Relaxed structures from a DFT study of SiN(C(CH3)(NCH3))(CH3) adsorbed on Si-terminated MnP-type RhSi(011) (axes b < a < c)

They can include metastable forms and reference structures, such as a clean host or a free molecule. Learned potentials proposed many of the starting structures, and made any amorphous part.

A slab (C4H9N2Rh48Si49), relaxed in rev-vdW-DF2 with the first 48 atoms held:
112
Lattice="13.2151 0 0 -5.5688 11.9845 0 0 0 25" pbc="T T F"
Si 12.645 1.027 6
Si 5.431 1.414 6
Si 7.949 4.023 6
Si 0.735 4.41 6
Si 3.253 7.019 6
Si 9.255 7.406 6
Si -1.443 10.016 6
Si 4.559 10.403 6
Rh 10.353 0.718 6.726
Rh 1.421 2.201 6.726
Rh 5.657 3.714 6.726
Rh 9.94 5.197 6.726
Rh 0.961 6.71 6.726
Rh 5.244 8.194 6.726
Rh -3.735 9.707 6.726
Rh 0.548 11.19 6.726
Rh 3.475 0.243 6.992
Rh 7.711 1.756 6.992
Rh -1.221 3.239 6.992
Rh 3.015 4.752 6.992
Rh 7.298 6.235 6.992
Rh -1.681 7.748 6.992
Rh 2.602 9.231 6.992
Rh 6.838 10.744 6.992
Si 3.701 2.543 7.718
Si 9.702 2.93 7.718
Si -0.995 5.539 7.718
Si 5.006 5.926 7.718
Si 7.524 8.535 7.718
Si 0.31 8.922 7.718
Si 2.828 11.531 7.718
Si -4.386 11.918 7.718
Si 0.161 2.173 8.795
Si 6.162 2.559 8.795
Si 8.68 5.169 8.795
Si 1.466 5.556 8.795
Si 3.984 8.165 8.795
Si -3.23 8.552 8.795
Si -0.712 11.161 8.795
Si 5.289 11.548 8.795
Rh 6.848 0.35 9.521
Rh 11.084 1.863 9.521
Rh 2.152 3.346 9.521
Rh 6.388 4.859 9.521
Rh -2.544 6.343 9.521
Rh 1.692 7.856 9.521
Rh 5.975 9.339 9.521
Rh -3.004 10.852 9.521
Rh 4.225 1.4 9.738
Rh -0.474 4.401 9.73
Rh 3.75 5.917 9.741
Rh 8.004 7.375 9.747
Rh 3.349 10.387 9.743
Rh 7.573 11.905 9.738
Rh 8.465 2.955 9.777
Rh -0.956 8.902 9.788
Si 9.122 0.72 10.492
Si 1.936 1.08 10.479
Si 4.44 3.712 10.486
Si 10.467 4.082 10.515
Si -0.286 6.707 10.503
Si 5.734 7.064 10.511
Si 8.26 9.69 10.499
Si 1.065 10.07 10.491
Si 9.416 6.472 11.425
Si 5.63 0.481 11.665
Si 11.708 0.801 11.663
Si 0.928 3.466 11.655
Si 7.032 3.865 11.684
Si 2.335 6.815 11.674
Si 4.737 9.472 11.652
Si -2.39 9.744 11.697
Rh 3.326 0.16 12.268
Rh 7.731 1.623 12.296
Rh -1.387 3.168 12.259
Rh 3.025 4.597 12.275
Rh 2.455 9.162 12.302
Rh 6.866 10.571 12.266
Rh -1.802 7.493 12.447
Rh 0.725 1.171 12.5
Rh 5.032 2.661 12.506
Rh 0.321 5.641 12.476
Rh -0.154 10.148 12.499
Rh 4.154 11.647 12.513
Rh 9.261 4.272 12.613
Rh 7.239 6.178 12.575
Rh 4.586 7.159 12.551
Rh 8.836 8.61 12.694
Si 2.73 2.347 13.023
Si 1.844 11.351 13.039
Si 9.952 1.979 13.079
Si 5.247 4.941 13.117
Si 0.527 7.933 13.064
Si 6.494 8.411 13.086
Si -4.132 10.952 13.077
Si -1.814 5.21 13.425
Si 9.325 6.517 13.833
H -0.052 3.872 14.993
N -1.703 5.117 15.284
N 9.557 6.319 15.624
C -0.548 4.387 15.826
H 7.687 7.204 15.877
C -2.583 5.674 16.116
H 0.18 5.074 16.288
C 8.523 6.871 16.506
H -0.86 3.629 16.56
H 8.893 7.743 17.068
H 8.141 6.111 17.202
C -2.38 5.569 17.599
H -1.322 5.714 17.852
H 10.548 4.565 17.951
H 10.242 6.305 18.146

A slab (C4H9N2Rh48Si49), relaxed in rev-vdW-DF2 with the first 48 atoms held:
112
Lattice="13.2151 0 0 -5.5688 11.9845 0 0 0 25" pbc="T T F"
Si 12.645 1.027 6
Si 5.431 1.414 6
Si 7.949 4.023 6
Si 0.735 4.41 6
Si 3.253 7.019 6
Si 9.255 7.406 6
Si -1.443 10.016 6
Si 4.559 10.403 6
Rh 10.353 0.718 6.726
Rh 1.421 2.201 6.726
Rh 5.657 3.714 6.726
Rh 9.94 5.197 6.726
Rh 0.961 6.71 6.726
Rh 5.244 8.194 6.726
Rh -3.735 9.707 6.726
Rh 0.548 11.19 6.726
Rh 3.475 0.243 6.992
Rh 7.711 1.756 6.992
Rh -1.221 3.239 6.992
Rh 3.015 4.752 6.992
Rh 7.298 6.235 6.992
Rh -1.681 7.748 6.992
Rh 2.602 9.231 6.992
Rh 6.838 10.744 6.992
Si 3.701 2.543 7.718
Si 9.702 2.93 7.718
Si -0.995 5.539 7.718
Si 5.006 5.926 7.718
Si 7.524 8.535 7.718
Si 0.31 8.922 7.718
Si 2.828 11.531 7.718
Si -4.386 11.918 7.718
Si 0.161 2.173 8.795
Si 6.162 2.559 8.795
Si 8.68 5.169 8.795
Si 1.466 5.556 8.795
Si 3.984 8.165 8.795
Si -3.23 8.552 8.795
Si -0.712 11.161 8.795
Si 5.289 11.548 8.795
Rh 6.848 0.35 9.521
Rh 11.084 1.863 9.521
Rh 2.152 3.346 9.521
Rh 6.388 4.859 9.521
Rh -2.544 6.343 9.521
Rh 1.692 7.856 9.521
Rh 5.975 9.339 9.521
Rh -3.004 10.852 9.521
Rh 4.221 1.392 9.734
Rh 8.45 2.92 9.739
Rh -0.478 4.389 9.743
Rh 3.747 5.915 9.742
Rh 8.047 7.386 9.734
Rh -0.95 8.919 9.739
Rh 7.577 11.905 9.742
Rh 3.357 10.405 9.765
Si 9.111 0.718 10.516
Si 1.933 1.083 10.497
Si 4.431 3.698 10.484
Si 10.445 4.083 10.517
Si -0.277 6.709 10.482
Si 5.757 7.072 10.477
Si 8.279 9.692 10.473
Si 1.057 10.074 10.49
Si 11.688 0.842 11.495
Si 5.62 0.464 11.673
Si 0.923 3.443 11.664
Si 7.038 3.761 11.68
Si 9.442 6.44 11.675
Si 2.313 6.784 11.666
Si 4.738 9.432 11.65
Si -2.429 9.814 11.711
Rh 3.279 0.184 12.271
Rh 7.753 1.55 12.315
Rh -1.358 3.166 12.304
Rh 3.004 4.556 12.271
Rh 7.142 6.143 12.261
Rh -1.697 7.588 12.279
Rh 2.446 9.162 12.293
Rh 6.786 10.562 12.306
Rh 5.014 2.626 12.502
Rh 9.261 4.138 12.548
Rh 0.314 5.639 12.492
Rh 4.539 7.145 12.497
Rh 8.812 8.635 12.483
Rh -0.166 10.167 12.509
Rh 0.633 1.128 12.605
Rh 4.225 11.618 12.577
Si 5.243 4.927 13.031
Si 0.538 7.946 13.028
Si 2.687 2.324 13.082
Si -1.982 5.351 13.066
Si 6.533 8.308 13.065
Si 1.861 11.327 13.067
Si 10.027 1.922 13.232
Si -4.178 10.943 13.287
Si 11.994 0.237 13.976
H -2.16 10.19 14.809
N -4.135 10.815 15.136
N 6.854 11.444 15.602
C -2.83 10.375 15.66
C 8.068 11.008 15.995
H 4.798 11.54 15.951
H -2.919 9.441 16.233
H -2.366 11.156 16.283
C 5.717 11.374 16.532
H 5.644 10.382 17
H 11.334 0.165 17.313
C -4.919 10.699 17.45
H 8.258 9.61 17.621
H -3.929 11.043 17.771
H 7.546 11.171 18.089

A slab (C4H9N2Rh48Si49), relaxed in rev-vdW-DF2 with the first 48 atoms held:
112
Lattice="13.2151 0 0 -5.5688 11.9845 0 0 0 25" pbc="T T F"
Si 12.645 1.027 6
Si 5.431 1.414 6
Si 7.949 4.023 6
Si 0.735 4.41 6
Si 3.253 7.019 6
Si 9.255 7.406 6
Si -1.443 10.016 6
Si 4.559 10.403 6
Rh 10.353 0.718 6.726
Rh 1.421 2.201 6.726
Rh 5.657 3.714 6.726
Rh 9.94 5.197 6.726
Rh 0.961 6.71 6.726
Rh 5.244 8.194 6.726
Rh -3.735 9.707 6.726
Rh 0.548 11.19 6.726
Rh 3.475 0.243 6.992
Rh 7.711 1.756 6.992
Rh -1.221 3.239 6.992
Rh 3.015 4.752 6.992
Rh 7.298 6.235 6.992
Rh -1.681 7.748 6.992
Rh 2.602 9.231 6.992
Rh 6.838 10.744 6.992
Si 3.701 2.543 7.718
Si 9.702 2.93 7.718
Si -0.995 5.539 7.718
Si 5.006 5.926 7.718
Si 7.524 8.535 7.718
Si 0.31 8.922 7.718
Si 2.828 11.531 7.718
Si -4.386 11.918 7.718
Si 0.161 2.173 8.795
Si 6.162 2.559 8.795
Si 8.68 5.169 8.795
Si 1.466 5.556 8.795
Si 3.984 8.165 8.795
Si -3.23 8.552 8.795
Si -0.712 11.161 8.795
Si 5.289 11.548 8.795
Rh 6.848 0.35 9.521
Rh 11.084 1.863 9.521
Rh 2.152 3.346 9.521
Rh 6.388 4.859 9.521
Rh -2.544 6.343 9.521
Rh 1.692 7.856 9.521
Rh 5.975 9.339 9.521
Rh -3.004 10.852 9.521
Rh 4.22 1.403 9.739
Rh 8.44 2.92 9.734
Rh -0.479 4.397 9.742
Rh 3.745 5.91 9.743
Rh 8.053 7.391 9.739
Rh -0.953 8.909 9.734
Rh 3.349 10.385 9.742
Rh 7.585 11.924 9.765
Si 9.12 0.711 10.477
Si 1.944 1.075 10.516
Si 4.433 3.703 10.517
Si 10.433 4.102 10.473
Si -0.269 6.703 10.497
Si 5.765 7.07 10.482
Si 8.254 9.698 10.49
Si 1.05 10.071 10.484
Si 0.971 3.465 11.495
Si 5.577 0.477 11.68
Si 11.69 0.78 11.65
Si 6.994 3.786 11.675
Si 9.487 6.427 11.71
Si 2.297 6.781 11.664
Si 4.742 9.45 11.666
Si -2.384 9.786 11.673
Rh 3.271 0.194 12.315
Rh 7.694 1.575 12.261
Rh -1.365 3.114 12.305
Rh 3.007 4.596 12.304
Rh 7.16 6.152 12.279
Rh -1.651 7.545 12.27
Rh 2.429 9.138 12.271
Rh 6.842 10.573 12.293
Rh 4.983 2.652 12.548
Rh 9.25 4.14 12.483
Rh 4.545 7.155 12.492
Rh 8.854 8.628 12.508
Rh -0.168 10.147 12.502
Rh 4.131 11.621 12.497
Rh 0.673 1.238 12.579
Rh 0.319 5.543 12.605
Si 6.543 8.33 13.028
Si 1.822 11.325 13.031
Si 9.913 1.935 13.065
Si 5.252 4.951 13.066
Si 0.539 7.91 13.083
Si -4.163 10.955 13.067
Si 2.651 2.413 13.23
Si -1.968 5.316 13.287
Si 0.29 3.486 13.976
H 9.707 6.825 14.807
N -2.104 5.302 15.135
N -0.594 3.55 15.603
C 10.162 6.301 15.659
H 0.357 1.726 15.956
C -1.5 4.469 15.996
H 9.355 5.827 16.237
H -2.541 7.055 16.276
C -0.176 2.493 16.536
H 12.172 2.012 17.01
H 0.511 2.866 17.312
C -1.871 4.551 17.452
H 10.376 4.055 17.63
H -1.979 5.595 17.768
H -1.122 4.076 18.09

A slab (C4H9N2Rh48Si49), relaxed in rev-vdW-DF2 with the first 48 atoms held:
112
Lattice="13.2151 0 0 -5.5688 11.9845 0 0 0 25" pbc="T T F"
Si 12.645 1.027 6
Si 5.431 1.414 6
Si 7.949 4.023 6
Si 0.735 4.41 6
Si 3.253 7.019 6
Si 9.255 7.406 6
Si -1.443 10.016 6
Si 4.559 10.403 6
Rh 10.353 0.718 6.726
Rh 1.421 2.201 6.726
Rh 5.657 3.714 6.726
Rh 9.94 5.197 6.726
Rh 0.961 6.71 6.726
Rh 5.244 8.194 6.726
Rh -3.735 9.707 6.726
Rh 0.548 11.19 6.726
Rh 3.475 0.243 6.992
Rh 7.711 1.756 6.992
Rh -1.221 3.239 6.992
Rh 3.015 4.752 6.992
Rh 7.298 6.235 6.992
Rh -1.681 7.748 6.992
Rh 2.602 9.231 6.992
Rh 6.838 10.744 6.992
Si 3.701 2.543 7.718
Si 9.702 2.93 7.718
Si -0.995 5.539 7.718
Si 5.006 5.926 7.718
Si 7.524 8.535 7.718
Si 0.31 8.922 7.718
Si 2.828 11.531 7.718
Si -4.386 11.918 7.718
Si 0.161 2.173 8.795
Si 6.162 2.559 8.795
Si 8.68 5.169 8.795
Si 1.466 5.556 8.795
Si 3.984 8.165 8.795
Si -3.23 8.552 8.795
Si -0.712 11.161 8.795
Si 5.289 11.548 8.795
Rh 6.848 0.35 9.521
Rh 11.084 1.863 9.521
Rh 2.152 3.346 9.521
Rh 6.388 4.859 9.521
Rh -2.544 6.343 9.521
Rh 1.692 7.856 9.521
Rh 5.975 9.339 9.521
Rh -3.004 10.852 9.521
Rh 4.231 1.4 9.738
Rh 8.438 2.92 9.729
Rh -0.467 4.402 9.744
Rh 8.042 7.389 9.736
Rh -0.96 8.9 9.721
Rh 3.355 10.388 9.699
Rh 7.57 11.907 9.742
Rh 3.754 5.924 9.756
Si 1.033 10.097 10.429
Si 9.107 0.715 10.465
Si 1.943 1.079 10.482
Si 4.428 3.702 10.497
Si 10.445 4.081 10.483
Si -0.283 6.715 10.504
Si 5.742 7.082 10.508
Si 8.253 9.693 10.491
Si 2.268 6.75 11.614
Si 4.79 9.442 11.614
Si 5.668 0.399 11.729
Si 11.715 0.797 11.673
Si 0.924 3.442 11.661
Si 7.004 3.773 11.673
Si 9.434 6.453 11.674
Si -2.377 9.754 11.669
Rh 2.499 9.13 12.104
Rh 3.343 0.145 12.264
Rh 7.713 1.548 12.26
Rh -1.386 3.158 12.266
Rh 3.015 4.564 12.291
Rh 7.097 6.177 12.268
Rh -1.677 7.548 12.301
Rh 6.84 10.565 12.288
Rh -0.137 10.067 12.441
Rh 4.149 11.596 12.434
Rh 0.732 1.152 12.501
Rh 5.023 2.619 12.509
Rh 9.223 4.157 12.499
Rh 0.327 5.616 12.478
Rh 8.83 8.623 12.514
Rh 4.472 7.184 12.711
Si 9.919 1.921 13.043
Si 2.723 2.326 13.047
Si -4.134 10.929 13.039
Si 5.228 4.937 13.072
Si -1.99 5.329 13.059
Si 6.529 8.343 13.089
Si 1.884 11.201 13.195
Si 0.558 7.901 13.309
Si 2.787 8.136 14.219
H 5.666 0.38 14.927
N 1.813 11.175 15.049
N 3.265 9.384 15.522
C 6.521 0.251 15.605
H 7.041 1.22 15.674
C 2.698 10.558 15.851
H 4.66 7.893 15.982
H 5.252 9.54 16.278
C 4.37 8.884 16.356
H 0.562 11.941 16.589
C 3.099 11.2 17.152
H 4.194 11.293 17.192
H 8.243 0.215 17.262
H 4.077 8.784 17.412
H 2.794 10.588 18.014
